Relaxed structures from a DFT study of interstitial C near the interface of SiO2 on 4H-SiC(1-100)

They can include metastable forms and reference structures, such as a clean host or a free molecule. Learned potentials proposed many of the starting structures, and made any amorphous part.

A periodic cell (C81H4O69Si112), relaxed in r2SCAN:
266
Lattice="12.3112 0 0 0 10.0772 0 -0.1149 0.7693 25.09" pbc="T T T"
C 4.609 7.21 0.145
Si 7.627 5.181 0.187
Si 4.533 5.296 0.172
C 7.763 7.087 0.199
C 1.494 7.201 0.235
H 3.04 10.051 0.168
Si 1.484 5.311 0.313
Si 10.755 5.163 0.352
C 10.745 7.055 0.371
Si 6.165 7.792 1.049
Si 6.099 2.711 1.135
Si 3.031 2.803 1.127
C 6.078 4.596 1.054
C 9.157 4.562 1.13
Si 3.06 7.784 1.124
Si 9.188 2.718 1.224
Si 12.3 2.672 1.157
C -0.005 4.558 1.177
C 3.039 4.697 1.186
Si 9.215 7.779 1.194
Si 12.286 7.782 1.18
C 3.047 9.653 1.192
C 6.169 9.675 1.154
C 9.195 9.675 1.172
C 12.238 9.66 1.188
Si 1.502 0.217 2.037
Si 4.596 0.225 2.018
C 1.531 2.11 2.033
C 4.555 2.124 2.007
Si 7.667 0.211 2.083
Si 10.726 0.208 2.089
C 7.636 2.107 2.066
C 10.746 2.103 2.069
Si 6.112 5.24 2.876
Si 9.183 5.235 2.917
Si 3.049 5.275 2.949
C 6.149 7.139 2.851
C 9.207 7.132 2.946
C 12.29 7.126 2.941
C 3.057 7.163 2.916
Si 12.287 5.225 2.95
Si 1.515 2.733 3.817
Si 4.573 2.735 3.8
Si 7.653 2.729 3.827
Si 10.743 2.728 3.832
C 1.515 4.623 3.846
C 4.588 4.626 3.81
C 7.646 4.618 3.803
C 10.731 4.615 3.818
Si 1.517 7.773 3.823
Si 4.605 7.777 3.782
Si 7.663 7.759 3.811
Si 10.749 7.757 3.83
C 7.669 9.647 3.84
C 10.736 9.646 3.845
C 1.501 9.661 3.817
C 4.596 9.666 3.801
Si 3.048 0.212 4.695
Si 6.126 0.21 4.703
Si 9.204 0.206 4.726
Si 12.278 0.212 4.713
C 3.046 2.109 4.702
C 6.114 2.105 4.693
C 9.201 2.104 4.715
C 12.282 2.11 4.71
Si 1.508 5.255 5.622
Si 4.589 5.255 5.588
Si 7.66 5.25 5.588
Si 10.739 5.252 5.599
C 1.515 7.15 5.611
C 7.664 7.142 5.593
C 10.746 7.142 5.6
C 4.599 7.151 5.575
Si 3.041 2.737 6.476
Si 6.124 2.729 6.462
Si 9.208 2.731 6.491
Si 12.272 2.739 6.485
C 3.055 4.628 6.507
C 6.121 4.618 6.472
C 9.205 4.619 6.484
C 12.27 4.627 6.506
Si 3.062 7.774 6.487
Si 6.13 7.769 6.482
Si 9.209 7.768 6.484
Si 12.276 7.772 6.496
C 3.042 9.663 6.475
C 6.131 9.656 6.475
C 9.21 9.657 6.494
C 12.273 9.661 6.485
C 4.587 2.103 7.332
Si 4.59 10.282 7.345
Si 1.493 0.226 7.359
C 1.493 2.122 7.361
C 7.662 2.102 7.356
C 10.746 2.117 7.397
Si 7.671 10.286 7.364
Si 10.744 10.293 7.389
Si 6.126 5.25 8.243
Si 3.054 5.261 8.297
Si 9.214 5.253 8.267
Si 12.264 5.263 8.294
C 6.134 7.143 8.267
C 9.216 7.144 8.257
C 3.063 7.154 8.286
C 12.266 7.151 8.276
Si 1.479 2.747 9.136
Si 4.59 2.729 9.086
Si 7.662 2.726 9.127
C 7.659 4.613 9.102
Si 1.494 7.798 9.136
Si 7.69 7.766 9.142
C 4.592 9.64 9.113
C 1.472 9.677 9.126
C 7.68 9.651 9.136
Si 10.748 2.746 9.189
C 1.497 4.645 9.182
C 4.613 4.621 9.181
C 10.73 4.636 9.222
Si 4.606 7.763 9.179
Si 10.732 7.774 9.191
C 10.744 9.665 9.165
C 3.045 2.087 9.909
Si 3.033 10.269 9.947
C 6.104 2.082 9.966
C 9.193 2.104 10.026
Si 6.13 10.277 9.978
Si 9.211 10.297 10.046
C -0.022 2.14 10.108
Si 12.26 10.315 10.082
Si 7.667 5.232 10.852
C 7.747 7.131 10.918
C 1.44 7.248 10.9
Si 4.694 5.18 11.007
Si 1.51 5.309 10.961
Si 10.733 5.292 11.04
C 4.783 7.084 10.984
C 10.709 7.175 10.995
Si 3.003 2.677 11.631
Si 6.062 2.643 11.734
C 2.985 9.586 11.668
C 6.152 9.666 11.74
Si 9.204 2.704 11.801
C 3.066 4.597 11.796
C 9.133 4.576 11.792
Si -0.047 7.836 11.839
Si 6.308 7.808 11.808
C 9.202 9.716 11.838
Si -0.018 2.774 11.938
C 6.224 4.517 11.873
C -0.016 4.68 11.946
Si 9.214 7.836 11.874
C 12.2 9.695 11.861
C 2.123 8.19 12.007
Si 3.629 7.442 12.305
C 4.486 1.996 12.594
C 7.604 2.114 12.646
Si 4.547 10.187 12.563
C 1.576 2.015 12.652
C 10.718 2.132 12.73
Si 1.513 10.128 12.68
Si 7.645 10.334 12.68
Si 10.728 10.342 12.796
O 8.694 4.952 13.165
O 12.161 7.118 13.319
O 6.473 7.497 13.432
Si 7.156 4.44 13.538
O 9.036 7.582 13.514
Si 3.109 5.143 13.58
Si 0.118 5.545 13.621
O 3.949 6.55 13.594
H 10.643 2.536 13.749
O 7.308 2.828 13.903
H 4.53 9.584 13.927
O 2.082 2.5 13.958
Si 3.73 2.552 14.178
O 1.639 5.379 14.178
O 7.616 9.724 14.197
Si 7.715 8.096 14.34
O 1.758 9.844 14.27
O 4.024 4.141 14.447
O 10.802 9.865 14.37
O 11.457 5.068 14.818
O 6.626 5.13 14.862
O 4.151 1.861 15.553
O 2.807 7.773 15.701
Si 1.765 9.033 15.666
O 7.663 7.791 15.925
O 0.241 8.527 15.919
Si 11.184 9.407 15.882
O 11.042 3.066 16.446
Si 11.355 4.654 16.375
Si 6.085 5.117 16.383
O 5.037 6.356 16.484
O 9.964 8.64 16.587
O 11.505 0.584 16.835
Si 3.968 7.508 16.823
O 2.268 10.066 16.824
Si 4.198 2.749 16.926
O 5.488 3.699 16.896
O 2.962 3.783 17.098
O 10.114 5.408 17.072
O 4.624 8.994 17.119
O 0.464 4.896 17.158
Si 8.518 8.325 17.237
O 7.394 5.23 17.282
Si 11.695 2.01 17.485
O 0.933 2.387 17.752
Si 3.593 10.114 17.77
Si 1.545 3.885 17.855
O 7.784 9.615 17.949
O 4.19 1.532 18.003
Si 8.789 5.497 18.005
O 3.199 7.093 18.197
O 8.679 7.109 18.333
O 11.011 2.146 18.936
O 8.891 4.339 19.155
O 3.204 9.555 19.242
O 1.828 4.318 19.384
Si 8.02 10.181 19.488
Si 3.33 7.965 19.562
O 9.595 9.767 19.604
O 7.894 1.763 19.784
O 4.823 7.697 20.119
Si 8.562 3.227 20.325
O 11.698 8.138 20.344
O 7.005 9.288 20.447
Si 11.28 2.148 20.536
O 2.093 7.553 20.491
Si 10.677 9.359 20.732
Si 1.208 4.325 20.878
O 0.205 3.064 21.015
Si 6.102 8.04 21.047
O 11.543 10.702 21.031
O 9.905 2.77 21.117
O 0.377 5.715 21.071
Si 0.608 7.322 21.079
O 6.939 6.66 21.241
O 7.79 4.166 21.444
O 9.673 8.976 21.933
O 2.438 4.141 21.95
Si 7.808 5.636 22.165
O 9.244 6.426 22.354
O 5.468 8.342 22.498
O 0.613 7.9 22.576
Si 9.37 7.898 23.064
O 2.931 8.979 23.108
Si 2.745 4.518 23.493
Si 1.401 8.804 23.639
Si 4.472 8.938 23.598
O 7.315 5.47 23.716
O 0.764 10.318 23.677
O 4.973 10.501 23.725
O 4.096 5.43 23.753
O 7.647 0.919 23.852
O 10.495 0.892 23.882
O 1.461 5.435 23.905
O 7.99 8.253 23.893
H 10.699 5.511 24.034
O 10.645 8.145 24.044
Si 6.17 1.133 24.548
Si 11.984 1.057 24.559
Si 9.07 1.227 24.594
O 2.861 3.274 24.572
O 5.955 2.743 24.745
O -0.089 2.676 24.765
O 9.08 2.849 24.811

A periodic cell (C81H4O69Si112, charge +1, net moment 1 μB), relaxed in r2SCAN:
266
Lattice="12.3112 0 0 0 10.0772 0 -0.1149 0.7693 25.09" pbc="T T T"
C 4.627 7.199 0.147
Si 7.647 5.175 0.19
Si 4.55 5.285 0.16
C 7.783 7.079 0.201
C 1.512 7.192 0.229
H 3.058 10.038 0.161
Si 10.776 5.154 0.343
Si 1.502 5.303 0.303
C 10.765 7.046 0.365
Si 6.185 7.782 1.044
Si 0.009 2.663 1.148
Si 6.121 2.701 1.124
Si 3.05 2.794 1.11
C 6.096 4.586 1.05
C 9.18 4.553 1.126
Si 3.079 7.773 1.116
C 6.193 9.665 1.148
Si 9.211 2.709 1.214
C 0.015 4.548 1.171
C 3.058 4.687 1.177
Si -0.006 7.772 1.172
Si 9.238 7.77 1.189
C 3.068 9.642 1.186
C 9.221 9.665 1.165
C 12.259 9.65 1.181
Si 1.523 0.207 2.026
Si 4.618 0.216 2.005
C 1.552 2.099 2.024
C 4.576 2.114 1.995
Si 7.694 0.201 2.07
Si 10.749 0.198 2.081
C 7.66 2.097 2.057
C 10.768 2.093 2.065
C 6.173 7.129 2.85
Si -0.003 5.214 2.94
Si 6.134 5.23 2.867
Si 9.208 5.225 2.908
Si 3.07 5.264 2.937
C 0 7.115 2.938
C 9.234 7.121 2.945
C 3.078 7.152 2.913
Si 1.537 2.721 3.804
Si 4.596 2.725 3.783
Si 7.68 2.72 3.813
Si 10.767 2.717 3.823
C 1.536 4.611 3.839
C 4.609 4.615 3.802
C 7.67 4.608 3.796
C 10.754 4.605 3.814
Si 7.69 7.749 3.802
Si 10.775 7.745 3.829
Si 1.538 7.761 3.814
Si 4.628 7.767 3.772
C 1.524 9.649 3.812
C 7.702 9.637 3.83
C 10.764 9.633 3.845
C 4.622 9.655 3.792
Si -0.007 0.199 4.708
Si 3.071 0.2 4.677
Si 6.159 0.202 4.677
Si 9.233 0.195 4.72
C -0.006 2.096 4.705
C 3.068 2.096 4.69
C 6.141 2.096 4.677
C 9.226 2.093 4.711
Si 1.528 5.242 5.609
Si 4.612 5.243 5.575
Si 7.685 5.241 5.576
Si 10.761 5.239 5.589
C 1.535 7.136 5.608
C 4.621 7.14 5.571
C 7.694 7.132 5.59
C 10.774 7.129 5.612
Si 6.156 2.725 6.438
C 6.175 9.646 6.446
Si -0.016 2.723 6.472
Si 3.066 2.723 6.455
Si 9.235 2.719 6.481
C -0.021 4.613 6.5
C 3.074 4.613 6.496
C 6.145 4.612 6.463
C 9.229 4.608 6.481
Si -0.005 7.755 6.504
Si 3.081 7.759 6.474
Si 6.158 7.76 6.465
Si 9.235 7.756 6.486
C -0.009 9.642 6.493
C 3.072 9.65 6.466
C 9.246 9.644 6.499
C 1.516 2.094 7.349
C 4.621 2.1 7.306
C 7.689 2.093 7.347
Si 4.641 10.28 7.288
C 10.774 2.1 7.399
Si 1.522 10.277 7.35
Si 7.705 10.277 7.35
Si 10.779 10.278 7.396
Si 6.149 5.25 8.228
Si -0.034 5.247 8.281
Si 3.072 5.242 8.278
Si 9.231 5.24 8.259
C -0.008 7.14 8.31
C 3.081 7.135 8.275
C 6.159 7.14 8.255
C 9.237 7.134 8.274
Si 4.636 2.756 9.044
C 4.658 9.639 9.044
Si 1.495 2.737 9.103
Si 7.693 2.721 9.11
C 7.677 4.607 9.097
Si 4.625 7.751 9.15
Si 7.698 7.759 9.148
C 7.716 9.645 9.13
Si 10.772 2.723 9.185
C 1.501 4.612 9.151
C 4.635 4.63 9.168
C 10.747 4.614 9.217
Si 1.553 7.748 9.18
Si 10.754 7.758 9.197
C 1.533 9.646 9.164
C 10.793 9.648 9.192
C 3.085 2.131 9.847
Si 3.128 10.368 9.773
C 6.13 2.088 9.949
C 9.218 2.088 10.028
Si 6.17 10.283 9.952
Si 9.243 10.282 10.043
C 0.013 2.11 10.119
Si 0.008 10.288 10.113
Si 7.663 5.235 10.843
Si 1.481 5.193 10.934
C 7.689 7.13 10.937
Si 4.657 5.197 10.995
Si 10.725 5.253 11.027
C 1.529 7.095 10.976
C 4.644 7.123 10.973
C 10.72 7.145 11.019
C 3.342 9.86 11.481
Si 3.045 2.626 11.6
Si 6.107 2.693 11.696
C 6.207 9.663 11.724
Si 9.225 2.691 11.8
C 3.033 4.512 11.763
C 9.128 4.563 11.788
Si 6.188 7.784 11.835
C 9.224 9.685 11.834
Si -0.014 2.743 11.937
C 6.219 4.553 11.864
Si -0.032 7.739 11.85
Si 9.174 7.807 11.892
C 12.249 9.612 11.928
C -0.045 4.634 11.951
Si 3.106 7.425 11.959
C 2.698 9.156 12.399
C 4.56 2.08 12.598
C 7.62 2.117 12.633
Si 4.782 10.331 12.65
C 1.617 1.993 12.672
C 10.737 2.075 12.737
Si 7.69 10.33 12.672
Si 10.713 10.278 12.821
Si 1.317 10.232 12.998
O 8.7 4.948 13.158
O 3.406 6.674 13.369
O -0.013 7.085 13.355
Si 7.158 4.452 13.541
Si 2.979 5.128 13.525
O 6.363 7.508 13.463
O 8.95 7.567 13.525
Si 0.075 5.476 13.654
H 10.669 2.482 13.758
O 2.158 2.515 13.935
O 7.31 2.832 13.886
H 4.57 9.741 13.989
Si 3.801 2.66 14.169
O 1.539 5.131 14.242
O 7.587 9.727 14.185
O 4.038 4.265 14.391
Si 7.629 8.093 14.355
O 10.768 9.773 14.379
O 1.385 10.006 14.584
O 11.334 5.1 14.812
O 6.63 5.132 14.869
O 4.174 1.945 15.54
O 2.709 7.852 15.724
O 7.564 7.815 15.942
Si 1.608 9.045 15.884
Si 11.094 9.387 15.936
O 0.112 8.454 16.11
O 10.944 3.1 16.445
Si 11.257 4.689 16.382
Si 6.027 5.18 16.374
O 4.979 6.429 16.39
O 9.842 8.674 16.612
O 11.428 0.622 16.792
Si 3.924 7.578 16.799
Si 4.138 2.809 16.934
O 5.406 3.785 16.913
O 2.877 3.818 17.039
O 2.158 10.041 17.039
O 0.376 4.93 17.146
O 10.024 5.451 17.077
O 4.573 9.071 17.078
O 7.309 5.29 17.306
Si 8.409 8.344 17.271
Si 11.62 2.039 17.467
O 0.862 2.42 17.697
Si 1.471 3.917 17.823
Si 3.574 10.146 17.846
O 4.119 1.592 18.004
Si 8.71 5.524 18.031
O 7.696 9.639 17.98
O 3.206 7.15 18.191
O 8.594 7.135 18.366
O 10.968 2.153 18.929
O 8.826 4.346 19.155
O 3.328 9.573 19.336
O 1.79 4.327 19.35
Si 7.986 10.189 19.518
Si 3.365 7.964 19.593
O 9.563 9.763 19.599
O 7.867 1.767 19.809
O 4.845 7.624 20.135
Si 8.536 3.23 20.337
O 11.697 8.15 20.331
Si 11.26 2.157 20.527
O 2.094 7.566 20.477
O 6.987 9.289 20.48
Si 10.662 9.36 20.718
Si 1.196 4.331 20.859
O 0.193 3.069 20.993
O 11.521 10.709 21.013
O 9.893 2.788 21.112
O 0.375 5.725 21.056
Si 0.607 7.332 21.066
Si 6.115 8.015 21.063
O 6.977 6.655 21.248
O 7.779 4.156 21.468
O 2.433 4.144 21.927
O 9.674 8.964 21.927
Si 7.825 5.627 22.179
O 9.266 6.407 22.371
O 5.476 8.306 22.512
O 0.62 7.902 22.567
Si 9.386 7.888 23.063
O 2.947 8.967 23.104
Si 2.754 4.512 23.472
Si 1.416 8.797 23.63
Si 4.486 8.926 23.6
O 4.107 5.422 23.742
O 7.324 5.463 23.726
O 0.787 10.314 23.671
O 4.994 10.486 23.719
O 7.67 0.909 23.845
O 10.517 0.883 23.872
O 1.473 5.43 23.896
O 8.007 8.243 23.896
H 10.725 5.498 24.027
O 10.662 8.143 24.04
Si 12.005 1.05 24.549
Si 6.192 1.122 24.537
Si 9.094 1.218 24.583
O 2.873 3.269 24.555
O 5.977 2.731 24.737
O -0.071 2.669 24.759
O 9.104 2.84 24.803

A periodic cell (C81H4O69Si112, charge +1, net moment 1 μB), relaxed in r2SCAN:
266
Lattice="12.3112 0 0 0 10.0772 0 -0.1149 0.7693 25.09" pbc="T T T"
C 4.627 7.199 0.147
Si 7.647 5.175 0.19
Si 4.55 5.285 0.16
C 7.783 7.079 0.201
C 1.512 7.192 0.229
H 3.058 10.038 0.161
Si 10.776 5.155 0.343
Si 1.502 5.303 0.303
C 10.765 7.046 0.365
Si 6.185 7.782 1.044
Si 0.009 2.663 1.148
Si 6.121 2.701 1.124
Si 3.05 2.794 1.11
C 6.096 4.586 1.051
C 9.18 4.553 1.126
Si 3.079 7.773 1.116
C 6.193 9.665 1.148
Si 9.211 2.709 1.214
C 0.015 4.548 1.171
C 3.058 4.687 1.177
Si -0.006 7.772 1.172
Si 9.238 7.77 1.189
C 3.068 9.642 1.186
C 9.221 9.665 1.165
C 12.259 9.651 1.181
Si 1.523 0.207 2.026
Si 4.618 0.216 2.005
C 1.552 2.1 2.024
C 4.576 2.114 1.995
Si 7.694 0.201 2.07
Si 10.749 0.198 2.081
C 7.66 2.098 2.057
C 10.768 2.093 2.065
C 6.173 7.129 2.85
Si -0.003 5.215 2.94
Si 6.134 5.23 2.867
Si 9.208 5.225 2.908
Si 3.07 5.264 2.937
C 0 7.115 2.938
C 9.234 7.121 2.945
C 3.078 7.152 2.913
Si 1.537 2.722 3.804
Si 4.597 2.725 3.783
Si 7.68 2.72 3.813
Si 10.767 2.717 3.823
C 1.536 4.611 3.839
C 4.609 4.615 3.803
C 7.67 4.608 3.796
C 10.754 4.605 3.814
Si 7.69 7.749 3.802
Si 10.775 7.745 3.829
Si 1.538 7.761 3.814
Si 4.628 7.767 3.772
C 1.524 9.649 3.812
C 7.702 9.637 3.83
C 10.764 9.634 3.845
C 4.622 9.656 3.792
Si -0.007 0.199 4.708
Si 3.072 0.2 4.677
Si 6.159 0.202 4.677
Si 9.233 0.195 4.72
C -0.006 2.096 4.705
C 3.068 2.096 4.69
C 6.141 2.096 4.677
C 9.226 2.093 4.711
Si 1.528 5.242 5.609
Si 4.612 5.244 5.575
Si 7.685 5.241 5.576
Si 10.761 5.239 5.589
C 1.535 7.137 5.608
C 4.621 7.141 5.571
C 7.694 7.132 5.59
C 10.774 7.129 5.612
Si 6.156 2.725 6.438
C 6.175 9.646 6.446
Si -0.016 2.723 6.472
Si 3.066 2.723 6.455
Si 9.235 2.719 6.481
C -0.021 4.613 6.5
C 3.074 4.614 6.496
C 6.145 4.612 6.463
C 9.229 4.609 6.481
Si -0.005 7.755 6.504
Si 3.081 7.759 6.474
Si 6.158 7.76 6.465
Si 9.235 7.756 6.486
C -0.009 9.642 6.493
C 3.072 9.65 6.466
C 9.246 9.644 6.499
C 1.516 2.094 7.349
C 4.621 2.1 7.306
C 7.689 2.094 7.347
Si 4.642 10.28 7.288
C 10.774 2.1 7.399
Si 1.522 10.277 7.35
Si 7.705 10.277 7.35
Si 10.779 10.278 7.396
Si 6.149 5.251 8.228
Si -0.034 5.247 8.281
Si 3.072 5.242 8.278
Si 9.231 5.24 8.259
C -0.008 7.14 8.31
C 3.08 7.136 8.275
C 6.159 7.14 8.255
C 9.237 7.134 8.274
Si 4.636 2.756 9.044
C 4.658 9.639 9.044
Si 1.495 2.737 9.103
Si 7.693 2.721 9.11
C 7.677 4.607 9.097
Si 4.625 7.751 9.15
Si 7.698 7.759 9.148
C 7.716 9.645 9.13
Si 10.772 2.723 9.185
C 1.501 4.612 9.151
C 4.635 4.63 9.168
C 10.747 4.615 9.217
Si 1.553 7.748 9.18
Si 10.754 7.758 9.197
C 1.533 9.646 9.164
C 10.793 9.648 9.192
C 3.085 2.131 9.847
Si 3.129 10.368 9.773
C 6.13 2.088 9.949
C 9.218 2.088 10.028
Si 6.17 10.284 9.952
Si 9.243 10.283 10.043
C 0.013 2.11 10.12
Si 0.008 10.288 10.113
Si 7.662 5.235 10.844
Si 1.481 5.193 10.934
C 7.689 7.131 10.937
Si 4.657 5.197 10.995
Si 10.725 5.253 11.027
C 1.529 7.095 10.976
C 4.644 7.123 10.973
C 10.72 7.145 11.019
C 3.341 9.861 11.481
Si 3.045 2.627 11.6
Si 6.107 2.693 11.696
C 6.207 9.663 11.724
Si 9.225 2.691 11.8
C 3.033 4.513 11.763
C 9.128 4.563 11.788
Si 6.188 7.784 11.835
C 9.225 9.685 11.834
Si -0.014 2.744 11.938
C 6.219 4.553 11.864
Si -0.032 7.739 11.85
Si 9.174 7.807 11.892
C 12.249 9.612 11.928
C -0.045 4.634 11.951
Si 3.106 7.425 11.959
C 2.698 9.156 12.399
C 4.56 2.08 12.598
C 7.62 2.117 12.633
Si 4.781 10.331 12.65
C 1.617 1.993 12.673
C 10.737 2.075 12.737
Si 7.69 10.33 12.672
Si 10.713 10.278 12.822
Si 1.317 10.232 12.998
O 8.7 4.948 13.158
O 3.406 6.674 13.369
O -0.013 7.085 13.355
Si 7.158 4.452 13.541
Si 2.979 5.128 13.525
O 6.363 7.508 13.463
O 8.95 7.568 13.525
Si 0.075 5.476 13.654
H 10.668 2.482 13.757
O 2.158 2.514 13.935
O 7.31 2.832 13.886
H 4.569 9.741 13.988
Si 3.801 2.66 14.169
O 1.539 5.13 14.242
O 7.586 9.727 14.185
O 4.038 4.265 14.391
Si 7.629 8.093 14.355
O 10.768 9.773 14.379
O 1.384 10.006 14.584
O 11.334 5.101 14.812
O 6.628 5.132 14.868
O 4.175 1.945 15.54
O 2.708 7.852 15.724
O 7.563 7.815 15.942
Si 1.607 9.045 15.884
Si 11.093 9.387 15.937
O 0.112 8.454 16.111
O 10.944 3.101 16.446
Si 11.257 4.689 16.382
Si 6.027 5.18 16.374
O 4.979 6.43 16.391
O 9.842 8.674 16.612
O 11.427 0.622 16.791
Si 3.924 7.578 16.8
Si 4.139 2.81 16.934
O 5.406 3.786 16.915
O 2.877 3.818 17.038
O 2.157 10.041 17.039
O 0.376 4.93 17.146
O 10.025 5.451 17.078
O 4.573 9.071 17.078
O 7.31 5.29 17.304
Si 8.408 8.344 17.271
Si 11.62 2.04 17.467
O 0.862 2.42 17.698
Si 1.471 3.917 17.823
Si 3.574 10.146 17.846
O 4.119 1.592 18.004
Si 8.71 5.524 18.031
O 7.696 9.639 17.98
O 3.206 7.15 18.191
O 8.594 7.135 18.366
O 10.967 2.153 18.929
O 8.826 4.347 19.155
O 3.327 9.573 19.337
O 1.791 4.327 19.35
Si 7.986 10.189 19.518
Si 3.366 7.964 19.593
O 9.563 9.763 19.599
O 7.867 1.767 19.809
O 4.846 7.625 20.135
Si 8.536 3.23 20.337
O 11.698 8.15 20.33
Si 11.26 2.158 20.527
O 2.095 7.566 20.478
O 6.987 9.289 20.48
Si 10.662 9.36 20.718
Si 1.197 4.331 20.859
O 0.193 3.069 20.992
O 11.521 10.709 21.013
O 9.893 2.789 21.112
O 0.375 5.725 21.056
Si 0.608 7.332 21.066
Si 6.115 8.015 21.063
O 6.977 6.655 21.248
O 7.779 4.156 21.468
O 2.433 4.145 21.927
O 9.674 8.963 21.927
Si 7.825 5.627 22.18
O 9.266 6.407 22.372
O 5.476 8.306 22.512
O 0.62 7.902 22.567
Si 9.386 7.888 23.063
O 2.947 8.967 23.104
Si 2.754 4.512 23.472
Si 1.416 8.797 23.63
Si 4.486 8.926 23.6
O 4.107 5.423 23.742
O 7.324 5.463 23.726
O 0.787 10.314 23.671
O 4.994 10.487 23.719
O 7.67 0.909 23.845
O 10.517 0.884 23.872
O 1.473 5.43 23.896
O 8.007 8.243 23.896
H 10.727 5.498 24.026
O 10.662 8.143 24.04
Si 12.004 1.05 24.549
Si 6.192 1.122 24.537
Si 9.094 1.218 24.583
O 2.873 3.269 24.555
O 5.977 2.732 24.737
O -0.071 2.669 24.759
O 9.104 2.84 24.803
